Relaxed structures from a DFT study of V on Si's site at the Si core of the basal 90° Shockley partial in SiC (P63mc)

They can include metastable forms and reference structures, such as a clean host or a free molecule. Learned potentials proposed many of the starting structures, and made any amorphous part.

The defect in the dipole's cell (C448Si447V, charge +1), relaxed in r2SCAN:
896
Lattice="19.5527 -20.1928 -1.5565 17.7566 20.1928 1.5522 0 0 12.3107" pbc="T T T"
Si 8.975 -2.385 -0.185
C 8.89 -5.503 -0.063
C 17.58 -17.965 -0.008
Si 19.373 -17.341 -0.005
C 19.454 -15.449 -0.008
Si 15.941 -14.793 -0.007
Si 21.244 -14.824 -0.01
C 15.969 -12.905 -0.009
C 21.283 -12.921 -0.012
Si 14.206 -12.272 -0.009
Si 19.512 -12.287 -0.011
Si 24.853 -12.311 -0.02
C 14.204 -10.401 -0.012
C 19.52 -10.396 -0.011
C 24.865 -10.399 -0.015
Si 12.429 -9.788 -0.013
Si 17.742 -9.765 -0.01
Si 23.084 -9.757 -0.012
Si 28.433 -9.765 -0.016
C 12.412 -7.915 -0.019
C 17.721 -7.873 -0.011
C 23.077 -7.844 -0.011
C 28.442 -7.833 -0.01
Si 8.883 -7.351 -0.035
Si 14.171 -7.281 -0.012
Si 19.49 -7.241 -0.01
Si 24.858 -7.201 -0.01
Si 30.236 -7.212 -0.016
C 14.131 -5.405 -0.009
C 19.437 -5.351 -0.009
C 24.832 -5.285 -0.007
C 30.263 -5.292 -0.018
Si 10.645 -4.886 -0.019
Si 5.409 -4.811 -0.021
Si 15.875 -4.748 -0.007
Si 21.201 -4.708 -0.011
Si 32.085 -4.696 -0.009
Si 26.622 -4.626 0.026
C 10.653 -3.055 -0.009
C 5.49 -2.925 -0.018
C 15.775 -2.857 -0.001
C 21.088 -2.811 -0.015
C 32.168 -2.789 -0.011
Si 13.989 -2.254 0.002
Si 3.79 -2.238 0.012
Si 19.266 -2.198 -0.008
Si 24.652 -2.118 0.004
Si 30.386 -2.122 -0.015
C 13.786 -0.366 0.026
C 19.059 -0.313 -0.006
C 36.009 -0.304 -0.001
C 26.577 -2.68 0.081
C 4.054 -0.345 0.073
Si 5.933 0.244 0.124
Si 11.991 0.229 0.071
Si 27.182 0.553 0.41
Si 9.406 0.204 1.202
C 8.072 -3.027 1.363
Si 25.077 0.54 1.412
C 8.968 2.095 1.413
C 20.231 -17.98 1.537
C 22.119 -15.466 1.531
C 16.806 -15.432 1.531
Si 23.92 -14.852 1.523
Si 18.585 -14.807 1.53
C 13.325 -12.881 1.53
C 18.622 -12.912 1.528
C 23.953 -12.939 1.522
Si 16.857 -12.28 1.528
Si 22.178 -12.296 1.526
C 11.549 -10.408 1.527
C 16.859 -10.398 1.528
C 22.191 -10.394 1.527
C 27.539 -10.41 1.522
Si 9.772 -9.803 1.523
Si 15.084 -9.775 1.528
Si 20.408 -9.762 1.528
Si 25.76 -9.757 1.524
C 9.765 -7.941 1.511
C 15.063 -7.893 1.526
C 20.392 -7.862 1.529
C 25.762 -7.833 1.528
Si 11.53 -7.323 1.526
Si 16.824 -7.256 1.529
Si 22.167 -7.227 1.528
Si 27.549 -7.193 1.533
C 6.257 -5.455 1.516
C 11.509 -5.463 1.529
C 16.773 -5.371 1.531
C 22.121 -5.33 1.529
C 27.558 -5.269 1.543
Si 8.03 -4.875 1.457
Si 13.242 -4.786 1.529
Si 18.527 -4.726 1.53
Si 23.893 -4.677 1.529
Si 29.386 -4.662 1.535
C 2.888 -2.87 1.543
C 13.168 -2.896 1.541
C 18.414 -2.833 1.532
C 23.782 -2.779 1.526
C 29.458 -2.761 1.538
Si 6.373 -2.357 1.527
Si 11.396 -2.31 1.526
Si 16.61 -2.217 1.54
Si 21.941 -2.176 1.527
Si 33.122 -2.178 1.534
C 21.704 -0.292 1.52
C 33.366 -0.284 1.514
Si 19.897 0.329 1.534
Si 35.168 0.336 1.532
Si 29.941 0.396 1.546
C 14.383 2.178 1.549
C 19.726 2.221 1.539
C 24.909 2.391 1.55
Si 5.182 2.797 1.545
Si 10.753 2.757 1.515
Si 16.154 2.822 1.544
Si 21.466 2.867 1.537
C 5.248 4.697 1.536
C 10.688 4.66 1.53
C 16.068 4.712 1.541
C 21.395 4.751 1.543
C 31.921 4.78 1.547
Si 7.056 5.307 1.509
Si 12.469 5.315 1.539
Si 17.837 5.356 1.541
Si 23.142 5.41 1.55
C 7.077 7.229 1.526
C 12.444 7.226 1.54
C 17.798 7.251 1.542
C 23.118 7.286 1.546
C 28.425 7.326 1.544
Si 10.655 7.852 1.537
Si 16.012 7.87 1.542
Si 21.339 7.89 1.543
Si 26.65 7.922 1.548
C 10.658 9.771 1.541
C 16.007 9.765 1.544
C 21.328 9.767 1.542
C 26.643 9.779 1.538
Si 14.229 10.401 1.544
Si 19.557 10.397 1.543
Si 24.866 10.387 1.54
C 14.251 12.308 1.547
C 19.572 12.288 1.545
C 24.866 12.253 1.535
Si 16.041 12.928 1.547
Si 21.347 12.9 1.542
C 21.389 14.782 1.544
Si 27.666 -2.097 1.605
C 11.156 -0.421 1.592
C 1.344 -0.317 1.554
C 16.395 -0.331 1.557
Si 3.153 0.303 1.57
Si 14.571 0.285 1.582
C 3.353 2.194 1.553
C 30.085 2.288 1.566
Si 31.862 2.897 1.552
Si 26.656 3.005 1.607
C 26.663 4.854 1.574
Si 28.424 5.466 1.553
C 16.096 14.824 1.55
Si 17.893 15.449 1.551
C 18.004 17.346 1.557
Si 16.258 17.993 1.556
C 28.172 -0.24 1.741
C 6.745 -0.522 1.759
C 8.277 -0.526 2.472
Si 8.809 -2.356 2.906
Si 8.883 -7.337 3.045
C 8.879 -5.478 3.02
Si 10.618 -4.83 3.049
Si 24.681 -2.122 3.039
C 30.825 -0.25 3.033
C 24.402 -0.238 2.994
Si 22.549 0.361 3.044
Si 7.942 2.719 2.972
C 7.954 4.642 3.026
C 17.574 -17.964 3.071
Si 19.368 -17.34 3.073
C 19.451 -15.448 3.07
Si 15.951 -14.78 3.07
Si 21.241 -14.822 3.068
C 15.976 -12.897 3.069
C 21.281 -12.92 3.065
Si 14.209 -12.274 3.069
Si 19.511 -12.287 3.067
Si 24.855 -12.313 3.058
C 14.206 -10.403 3.068
C 19.52 -10.396 3.067
C 24.866 -10.4 3.063
Si 12.432 -9.792 3.065
Si 17.742 -9.766 3.068
Si 23.084 -9.758 3.065
Si 28.433 -9.764 3.063
C 12.418 -7.925 3.06
C 17.72 -7.874 3.068
C 23.076 -7.846 3.067
C 28.442 -7.833 3.072
Si 14.173 -7.282 3.063
Si 19.489 -7.242 3.068
Si 24.858 -7.203 3.066
Si 30.235 -7.21 3.076
C 14.134 -5.406 3.064
C 19.436 -5.352 3.069
C 24.832 -5.289 3.066
C 30.263 -5.291 3.085
Si 5.41 -4.817 3.065
Si 15.874 -4.746 3.07
Si 21.199 -4.709 3.067
Si 32.09 -4.701 3.077
Si 26.621 -4.626 3.071
C 5.496 -2.939 3.074
C 10.576 -2.936 3.056
C 15.772 -2.853 3.076
C 21.083 -2.815 3.066
C 32.184 -2.804 3.083
C 26.572 -2.69 3.069
Si 3.785 -2.247 3.082
Si 13.98 -2.247 3.084
Si 19.264 -2.199 3.071
Si 30.416 -2.116 3.077
C 13.701 -0.366 3.139
C 3.971 -0.349 3.113
C 19.053 -0.315 3.069
C 36.002 -0.303 3.083
Si 5.766 0.241 3.148
Si 0.506 0.321 3.098
Si 17.249 0.311 3.083
Si 32.57 0.361 3.064
C 6.068 2.131 3.068
C 11.663 2.12 3.086
C 17.072 2.204 3.08
C 22.352 2.248 3.078
C 32.711 2.255 3.083
C 27.527 2.381 3.144
Si 2.488 2.831 3.095
Si 13.453 2.782 3.089
Si 18.824 2.844 3.077
Si 24.064 2.936 3.098
Si 34.488 2.872 3.082
Si 29.278 3.005 3.097
C 13.377 4.681 3.08
C 18.741 4.73 3.079
C 24.028 4.805 3.098
C 29.299 4.853 3.085
Si 9.759 5.278 3.065
Si 15.157 5.335 3.081
Si 20.498 5.376 3.08
Si 31.071 5.44 3.085
Si 25.777 5.455 3.105
C 9.758 7.207 3.075
C 15.122 7.238 3.081
C 20.463 7.263 3.081
C 25.768 7.317 3.09
Si 7.978 7.861 3.069
Si 13.333 7.859 3.081
Si 18.682 7.879 3.081
Si 23.991 7.909 3.085
Si 29.311 7.924 3.083
C 13.332 9.766 3.083
C 18.672 9.766 3.082
C 23.982 9.773 3.079
Si 11.554 10.416 3.081
Si 16.898 10.399 3.083
Si 22.21 10.393 3.081
C 11.569 12.341 3.086
C 16.919 12.297 3.085
C 22.216 12.272 3.08
Si 13.368 12.948 3.085
Si 18.7 12.918 3.085
Si 23.99 12.871 3.074
C 13.413 14.849 3.088
C 18.754 14.808 3.088
Si 20.54 15.428 3.086
Si 15.225 15.464 3.09
C 15.33 17.364 3.093
Si 18.912 17.979 3.097
Si 11.821 0.22 3.187
Si 27.877 0.57 3.439
Si 8.34 0.214 4.294
C 8.058 -3.006 4.496
Si 29.971 0.542 4.481
C 8.796 2.082 4.503
C 20.228 -17.978 4.611
Si 22.037 -17.359 4.613
C 22.118 -15.464 4.605
C 16.803 -15.435 4.609
Si 18.584 -14.809 4.61
Si 23.919 -14.85 4.598
C 13.321 -12.889 4.608
C 18.622 -12.913 4.607
C 23.952 -12.939 4.597
Si 16.857 -12.28 4.608
Si 22.178 -12.296 4.603
C 11.549 -10.409 4.604
C 16.859 -10.397 4.608
C 22.19 -10.395 4.604
C 27.539 -10.411 4.599
Si 9.773 -9.805 4.598
Si 15.084 -9.773 4.606
Si 20.409 -9.761 4.606
Si 25.76 -9.757 4.602
C 9.766 -7.943 4.584
C 15.062 -7.891 4.605
C 20.393 -7.86 4.606
C 25.76 -7.831 4.606
Si 11.528 -7.321 4.59
Si 16.824 -7.256 4.606
Si 22.169 -7.225 4.606
Si 27.544 -7.185 4.61
C 6.257 -5.461 4.598
C 11.508 -5.457 4.582
C 16.772 -5.371 4.608
C 22.125 -5.325 4.606
C 27.534 -5.248 4.62
Si 8.021 -4.866 4.556
Si 13.248 -4.797 4.603
Si 18.526 -4.726 4.608
Si 23.902 -4.672 4.603
Si 29.338 -4.611 4.609
C 2.891 -2.865 4.623
C 13.183 -2.918 4.612
C 18.414 -2.833 4.61
C 23.81 -2.766 4.594
C 29.335 -2.63 4.607
Si 11.416 -2.364 4.626
Si 6.377 -2.298 4.61
Si 16.612 -2.217 4.615
Si 21.949 -2.174 4.599
Si 33.13 -2.177 4.614
C 1.357 -0.317 4.646
C 16.409 -0.331 4.622
C 21.699 -0.293 4.579
C 33.362 -0.284 4.617
Si 14.597 0.287 4.639
Si 19.893 0.329 4.6
Si 35.162 0.337 4.624
Si 25.107 0.39 4.586
C 3.367 2.189 4.637
C 14.399 2.18 4.622
C 19.721 2.22 4.615
C 24.956 2.288 4.626
C 30.141 2.391 4.625
Si 10.683 2.684 4.598
Si 5.202 2.782 4.629
Si 16.161 2.825 4.619
Si 21.459 2.867 4.615
Si 31.894 2.939 4.622
C 10.655 4.619 4.61
C 5.255 4.687 4.616
C 16.072 4.714 4.619
C 21.392 4.752 4.619
C 26.66 4.84 4.644
C 31.94 4.809 4.622
Si 7.063 5.293 4.588
Si 12.452 5.295 4.616
Si 17.839 5.357 4.619
Si 23.136 5.421 4.625
Si 28.424 5.455 4.631
C 7.08 7.221 4.604
C 12.436 7.215 4.617
C 17.799 7.252 4.62
C 23.113 7.293 4.623
C 28.425 7.319 4.624
Si 10.652 7.852 4.614
Si 16.013 7.87 4.619
Si 21.337 7.893 4.621
Si 26.65 7.922 4.625
C 10.658 9.772 4.619
C 16.007 9.765 4.621
C 21.327 9.769 4.62
C 26.643 9.778 4.616
Si 14.23 10.403 4.621
Si 19.556 10.398 4.621
Si 24.867 10.389 4.617
C 14.251 12.311 4.624
C 19.571 12.287 4.623
C 24.867 12.257 4.612
Si 16.041 12.929 4.624
Si 21.346 12.9 4.621
C 16.096 14.824 4.628
C 21.388 14.78 4.623
Si 17.893 15.45 4.628
C 18.004 17.349 4.635
Si 16.255 17.993 4.634
Si 27.379 -2.071 4.661
C 6.594 -0.402 4.689
Si 3.18 0.298 4.67
Si 26.662 2.984 4.661
C 11.026 -0.534 4.836
C 26.877 -0.235 4.766
C 9.484 -0.554 5.513
Si 8.975 -2.385 5.97
C 17.574 -17.966 6.148
C 19.453 -15.45 6.148
Si 15.94 -14.794 6.147
Si 21.243 -14.824 6.146
C 15.968 -12.905 6.146
C 21.282 -12.921 6.143
Si 14.205 -12.274 6.145
Si 19.512 -12.288 6.145
Si 24.853 -12.312 6.136
C 14.203 -10.402 6.144
C 19.52 -10.396 6.145
C 24.865 -10.399 6.141
Si 12.429 -9.788 6.142
Si 17.742 -9.765 6.145
Si 23.083 -9.758 6.143
Si 28.433 -9.765 6.139
C 12.412 -7.916 6.137
C 17.721 -7.873 6.145
C 23.075 -7.846 6.145
C 28.442 -7.833 6.145
Si 8.883 -7.351 6.12
Si 14.171 -7.281 6.143
Si 19.49 -7.241 6.145
Si 24.856 -7.204 6.145
Si 30.234 -7.21 6.138
C 8.89 -5.503 6.092
C 14.131 -5.405 6.146
C 19.437 -5.351 6.146
C 24.827 -5.29 6.149
C 30.259 -5.288 6.136
Si 10.645 -4.886 6.136
Si 5.409 -4.811 6.135
Si 15.875 -4.748 6.148
Si 21.201 -4.708 6.144
Si 32.082 -4.693 6.145
C 10.654 -3.055 6.146
C 5.491 -2.925 6.138
C 21.088 -2.811 6.141
C 32.161 -2.785 6.142
Si 19.266 -2.198 6.148
Si 30.374 -2.113 6.129
C 24.246 -0.26 6.103
C 30.644 -0.218 6.088
Si 22.492 0.352 6.129
Si 32.501 0.372 6.132
C 11.69 2.121 6.141
C 22.347 2.246 6.15
Si 7.953 2.722 6.091
Si 24.061 2.938 6.147
C 7.958 4.645 6.126
Si 9.759 5.282 6.144
Si 7.978 7.861 6.146
Si 19.37 -17.342 6.151
Si 26.614 -4.632 6.177
C 15.775 -2.857 6.155
C 26.556 -2.698 6.228
Si 13.989 -2.254 6.157
Si 3.79 -2.238 6.168
Si 24.64 -2.122 6.161
C 13.786 -0.366 6.181
C 4.054 -0.345 6.229
C 19.059 -0.313 6.151
C 36.005 -0.304 6.159
Si 11.992 0.229 6.226
Si 0.498 0.323 6.173
Si 17.242 0.311 6.164
C 6.099 2.141 6.185
C 17.069 2.204 6.161
C 32.697 2.256 6.161
C 27.512 2.361 6.21
Si 13.466 2.794 6.152
Si 18.824 2.842 6.157
Si 34.483 2.869 6.163
Si 29.267 2.957 6.169
C 13.382 4.688 6.155
C 18.741 4.729 6.158
C 24.027 4.804 6.156
C 29.291 4.823 6.169
Si 15.16 5.338 6.156
Si 20.498 5.375 6.159
Si 31.064 5.429 6.161
Si 25.776 5.455 6.171
C 9.759 7.21 6.152
C 15.124 7.24 6.157
C 20.463 7.263 6.16
C 25.767 7.316 6.165
Si 13.334 7.858 6.155
Si 18.682 7.879 6.159
Si 23.991 7.909 6.161
Si 29.31 7.924 6.16
C 13.334 9.764 6.158
C 18.672 9.766 6.16
C 23.983 9.773 6.157
Si 11.555 10.412 6.159
Si 16.898 10.399 6.161
Si 22.21 10.393 6.158
C 11.574 12.331 6.163
C 16.918 12.298 6.163
C 22.217 12.271 6.158
Si 13.37 12.946 6.165
Si 18.7 12.919 6.162
Si 23.991 12.868 6.153
C 13.418 14.847 6.169
C 18.753 14.809 6.166
Si 20.54 15.431 6.164
Si 15.226 15.464 6.168
C 15.335 17.363 6.173
Si 18.914 17.98 6.178
Si 5.933 0.244 6.279
Si 27.173 0.544 6.464
Si 9.406 0.204 7.357
C 8.072 -3.027 7.518
Si 8.03 -4.875 7.613
Si 25.083 0.534 7.565
C 8.968 2.095 7.568
C 20.23 -17.98 7.692
C 22.118 -15.466 7.686
C 16.802 -15.434 7.686
Si 23.92 -14.852 7.678
Si 18.584 -14.808 7.685
C 13.322 -12.887 7.685
C 18.621 -12.913 7.684
C 23.953 -12.94 7.677
Si 16.856 -12.281 7.684
Si 22.178 -12.296 7.681
C 11.549 -10.41 7.682
C 16.859 -10.399 7.683
C 22.19 -10.395 7.682
C 27.539 -10.41 7.677
Si 9.772 -9.804 7.679
Si 15.084 -9.775 7.683
Si 20.408 -9.762 7.684
Si 25.76 -9.758 7.68
C 9.765 -7.941 7.667
C 15.063 -7.893 7.681
C 20.391 -7.862 7.684
C 25.762 -7.834 7.683
Si 11.53 -7.323 7.681
Si 16.824 -7.256 7.684
Si 22.167 -7.228 7.684
Si 27.548 -7.194 7.688
C 6.257 -5.455 7.671
C 11.509 -5.463 7.684
C 16.773 -5.371 7.686
C 22.119 -5.331 7.685
C 27.555 -5.27 7.697
Si 13.242 -4.786 7.684
Si 18.527 -4.726 7.686
Si 23.891 -4.68 7.686
Si 29.383 -4.663 7.688
C 2.888 -2.87 7.698
C 13.169 -2.896 7.696
C 18.414 -2.833 7.688
C 23.779 -2.781 7.688
C 29.449 -2.758 7.691
Si 6.373 -2.357 7.682
Si 11.397 -2.31 7.681
Si 16.61 -2.217 7.695
Si 21.938 -2.177 7.686
Si 33.114 -2.177 7.687
Si 27.643 -2.125 7.727
C 11.156 -0.421 7.747
C 1.343 -0.317 7.71
C 16.394 -0.331 7.712
C 21.698 -0.293 7.683
C 33.341 -0.281 7.673
Si 3.153 0.303 7.726
Si 14.571 0.285 7.737
Si 19.894 0.329 7.693
Si 35.156 0.337 7.69
Si 29.929 0.405 7.676
C 3.352 2.194 7.709
C 14.383 2.178 7.705
C 19.726 2.221 7.695
C 30.078 2.291 7.712
C 24.914 2.384 7.702
Si 5.182 2.796 7.701
Si 10.753 2.757 7.67
Si 16.153 2.822 7.7
Si 21.466 2.868 7.692
Si 31.863 2.897 7.702
Si 26.65 3.016 7.72
C 5.248 4.697 7.692
C 10.688 4.66 7.686
C 16.068 4.712 7.697
C 21.396 4.751 7.698
C 31.917 4.779 7.701
C 26.661 4.859 7.719
Si 7.056 5.307 7.664
Si 12.469 5.315 7.694
Si 17.837 5.356 7.696
Si 23.143 5.409 7.703
Si 28.424 5.463 7.701
C 7.077 7.229 7.682
C 12.444 7.226 7.695
C 17.798 7.251 7.698
C 23.118 7.285 7.701
C 28.426 7.323 7.7
Si 10.655 7.852 7.693
Si 16.012 7.87 7.698
Si 21.34 7.89 7.698
Si 26.65 7.92 7.702
C 10.658 9.771 7.697
C 16.007 9.765 7.699
C 21.328 9.766 7.697
C 26.644 9.778 7.693
Si 14.229 10.401 7.699
Si 19.557 10.397 7.699
Si 24.866 10.386 7.695
C 14.251 12.308 7.703
C 19.572 12.288 7.7
C 24.866 12.252 7.69
Si 16.041 12.929 7.703
Si 21.347 12.9 7.698
C 16.096 14.824 7.707
C 21.389 14.782 7.699
Si 17.893 15.449 7.706
C 18.003 17.347 7.714
Si 16.256 17.993 7.712
C 28.144 -0.277 7.777
C 6.745 -0.522 7.915
C 8.278 -0.526 8.627
Si 8.809 -2.357 9.061
Si 7.942 2.719 9.127
C 17.572 -17.965 9.226
Si 19.367 -17.341 9.228
C 19.451 -15.448 9.225
Si 15.949 -14.782 9.226
Si 21.241 -14.823 9.223
C 15.974 -12.899 9.224
C 21.281 -12.921 9.221
Si 14.207 -12.276 9.226
Si 19.511 -12.288 9.223
Si 24.855 -12.314 9.213
C 14.206 -10.405 9.222
C 19.52 -10.396 9.223
C 24.867 -10.4 9.219
Si 12.432 -9.793 9.22
Si 17.741 -9.767 9.223
Si 23.084 -9.758 9.221
Si 28.433 -9.764 9.219
C 12.418 -7.926 9.215
C 17.72 -7.874 9.223
C 23.076 -7.846 9.222
C 28.442 -7.833 9.227
Si 8.883 -7.338 9.201
Si 14.173 -7.283 9.218
Si 19.489 -7.242 9.223
Si 24.858 -7.204 9.222
Si 30.235 -7.212 9.23
C 8.879 -5.479 9.175
C 14.134 -5.406 9.219
C 19.435 -5.352 9.225
C 24.832 -5.29 9.222
C 30.263 -5.292 9.239
Si 5.41 -4.817 9.221
Si 10.618 -4.83 9.204
Si 15.874 -4.746 9.225
Si 21.199 -4.71 9.223
Si 32.088 -4.7 9.231
Si 26.621 -4.631 9.227
C 5.496 -2.939 9.229
C 10.576 -2.936 9.211
C 15.771 -2.853 9.232
C 21.082 -2.816 9.223
C 32.176 -2.799 9.237
C 26.577 -2.687 9.228
Si 3.786 -2.247 9.237
Si 13.98 -2.247 9.24
Si 19.263 -2.2 9.227
Si 24.682 -2.125 9.198
Si 30.406 -2.126 9.233
C 19.05 -0.315 9.226
C 35.998 -0.302 9.236
C 24.42 -0.237 9.158
C 30.768 -0.244 9.202
Si 17.248 0.311 9.24
Si 22.552 0.361 9.203
Si 32.55 0.365 9.225
C 6.068 2.131 9.224
C 11.663 2.12 9.241
C 17.072 2.204 9.236
C 22.357 2.248 9.233
C 32.701 2.255 9.24
Si 13.453 2.782 9.244
Si 18.824 2.844 9.232
Si 34.485 2.871 9.238
C 7.954 4.642 9.181
C 13.377 4.681 9.235
C 18.741 4.731 9.234
C 29.29 4.84 9.242
Si 9.759 5.278 9.22
Si 15.156 5.335 9.237
Si 20.498 5.376 9.236
Si 31.069 5.434 9.24
C 9.758 7.207 9.23
C 15.122 7.238 9.237
C 20.463 7.263 9.237
C 25.769 7.313 9.245
Si 7.978 7.861 9.224
Si 13.333 7.859 9.236
Si 18.682 7.879 9.236
Si 23.992 7.908 9.24
Si 29.309 7.922 9.239
C 13.332 9.766 9.238
C 18.672 9.766 9.237
C 23.983 9.772 9.235
Si 11.553 10.416 9.236
Si 16.898 10.399 9.238
Si 22.21 10.393 9.236
C 11.569 12.342 9.24
C 16.919 12.297 9.241
C 22.217 12.272 9.236
Si 13.367 12.949 9.24
Si 18.7 12.918 9.24
Si 23.99 12.87 9.229
C 18.754 14.808 9.243
C 13.411 14.852 9.242
Si 20.54 15.428 9.241
Si 15.223 15.466 9.244
C 15.324 17.367 9.248
C 13.701 -0.366 9.294
C 3.972 -0.35 9.268
Si 5.766 0.241 9.303
Si 11.821 0.22 9.342
Si 0.504 0.321 9.252
C 27.504 2.407 9.282
Si 2.488 2.83 9.25
Si 24.067 2.938 9.25
Si 29.291 2.99 9.252
C 24.03 4.804 9.252
Si 25.779 5.45 9.259
Si 18.912 17.979 9.253
V 27.833 0.553 9.512
Si 8.34 0.214 10.449
C 9.766 -7.943 10.739
Si 11.528 -7.321 10.745
C 11.508 -5.457 10.737
Si 8.021 -4.866 10.711
C 8.058 -3.006 10.651
C 21.701 -0.293 10.733
Si 25.136 0.417 10.736
Si 29.98 0.531 10.709
C 8.796 2.082 10.658
Si 7.064 5.293 10.743
C 20.229 -17.978 10.765
Si 22.038 -17.359 10.768
C 22.118 -15.464 10.76
C 16.803 -15.435 10.765
Si 18.584 -14.809 10.765
Si 23.919 -14.85 10.753
C 13.321 -12.889 10.765
C 18.622 -12.913 10.763
C 23.953 -12.938 10.752
Si 16.856 -12.28 10.764
Si 22.178 -12.296 10.758
C 11.549 -10.409 10.759
C 16.859 -10.398 10.762
C 22.191 -10.394 10.76
C 27.539 -10.411 10.754
Si 9.773 -9.805 10.754
Si 15.084 -9.774 10.761
Si 20.409 -9.761 10.761
Si 25.76 -9.757 10.758
C 15.062 -7.891 10.759
C 20.393 -7.86 10.762
C 25.761 -7.831 10.761
Si 16.824 -7.256 10.761
Si 22.17 -7.224 10.761
Si 27.544 -7.186 10.766
C 6.257 -5.461 10.753
C 16.772 -5.371 10.764
C 22.127 -5.325 10.762
C 27.537 -5.247 10.777
Si 13.248 -4.797 10.758
Si 18.526 -4.727 10.764
Si 23.903 -4.672 10.76
Si 29.344 -4.621 10.767
C 2.891 -2.865 10.778
C 13.183 -2.917 10.768
C 18.412 -2.834 10.766
C 23.813 -2.766 10.751
C 29.348 -2.644 10.768
Si 11.415 -2.364 10.781
Si 6.377 -2.298 10.765
Si 16.611 -2.217 10.771
Si 21.95 -2.175 10.755
Si 33.129 -2.178 10.769
Si 27.418 -2.093 10.817
C 6.594 -0.402 10.844
C 1.359 -0.317 10.799
C 16.407 -0.331 10.777
C 33.355 -0.283 10.77
Si 3.18 0.298 10.824
Si 14.596 0.287 10.795
Si 19.893 0.328 10.756
Si 35.161 0.337 10.777
C 3.367 2.189 10.792
C 14.399 2.18 10.777
C 19.722 2.22 10.769
C 24.954 2.299 10.786
C 30.13 2.383 10.794
Si 10.683 2.684 10.754
Si 5.202 2.782 10.784
Si 16.161 2.825 10.775
Si 21.461 2.868 10.77
Si 31.895 2.936 10.786
Si 26.657 2.98 10.848
C 10.655 4.619 10.765
C 5.255 4.687 10.772
C 16.072 4.714 10.774
C 21.394 4.752 10.774
C 26.662 4.835 10.803
C 31.934 4.804 10.78
Si 12.452 5.295 10.771
Si 17.839 5.357 10.774
Si 23.137 5.421 10.78
Si 28.424 5.452 10.792
C 7.08 7.221 10.759
C 12.436 7.215 10.773
C 17.799 7.252 10.775
C 23.114 7.292 10.778
C 28.425 7.316 10.78
Si 10.652 7.852 10.769
Si 16.013 7.87 10.775
Si 21.337 7.893 10.776
Si 26.65 7.919 10.781
C 10.658 9.772 10.774
C 16.007 9.765 10.776
C 21.327 9.768 10.775
C 26.643 9.776 10.771
Si 14.23 10.403 10.776
Si 19.556 10.398 10.776
Si 24.868 10.388 10.772
C 14.251 12.311 10.778
C 19.571 12.287 10.778
C 24.867 12.256 10.767
Si 16.041 12.929 10.779
Si 21.346 12.899 10.776
C 16.095 14.825 10.782
C 21.389 14.78 10.778
Si 17.893 15.451 10.783
C 18.002 17.35 10.79
Si 16.253 17.994 10.788
C 11.026 -0.534 10.991
C 26.966 -0.229 10.994
C 9.484 -0.554 11.668
C 24.268 -0.254 12.244
Si 7.953 2.722 12.246
C 30.663 -0.228 12.268
Si 0.5 0.323 12.326
Si 17.242 0.311 12.319
Si 22.503 0.355 12.275
Si 32.515 0.37 12.297
C 6.099 2.141 12.34
C 11.69 2.121 12.297
C 17.069 2.204 12.316
C 22.347 2.247 12.304
C 32.7 2.254 12.32
Si 13.465 2.794 12.308
Si 18.824 2.842 12.312
Si 24.058 2.943 12.312
Si 34.486 2.869 12.32
Si 29.264 2.957 12.349
C 7.958 4.645 12.281
C 13.382 4.688 12.31
C 18.741 4.729 12.313
C 24.027 4.808 12.313
C 29.292 4.823 12.329
Si 9.759 5.281 12.3
Si 15.16 5.338 12.311
Si 20.498 5.375 12.314
Si 31.063 5.429 12.322
Si 25.778 5.45 12.337
C 9.759 7.21 12.307
C 15.124 7.24 12.313
C 20.463 7.263 12.315
C 25.769 7.313 12.321
Si 7.978 7.861 12.302
Si 13.334 7.858 12.311
Si 18.682 7.879 12.314
Si 23.992 7.908 12.317
Si 29.31 7.924 12.317
C 13.334 9.764 12.313
C 18.672 9.766 12.315
C 23.983 9.772 12.312
Si 11.556 10.411 12.314
Si 16.898 10.399 12.316
Si 22.21 10.392 12.314
C 11.575 12.33 12.318
C 16.918 12.298 12.318
C 22.217 12.271 12.313
Si 13.37 12.945 12.319
Si 18.7 12.919 12.317
Si 23.991 12.868 12.308
C 13.417 14.847 12.323
C 18.753 14.809 12.32
Si 20.54 15.431 12.319
Si 15.226 15.464 12.323
C 15.333 17.364 12.327
Si 18.914 17.98 12.332
C 27.511 2.364 12.39
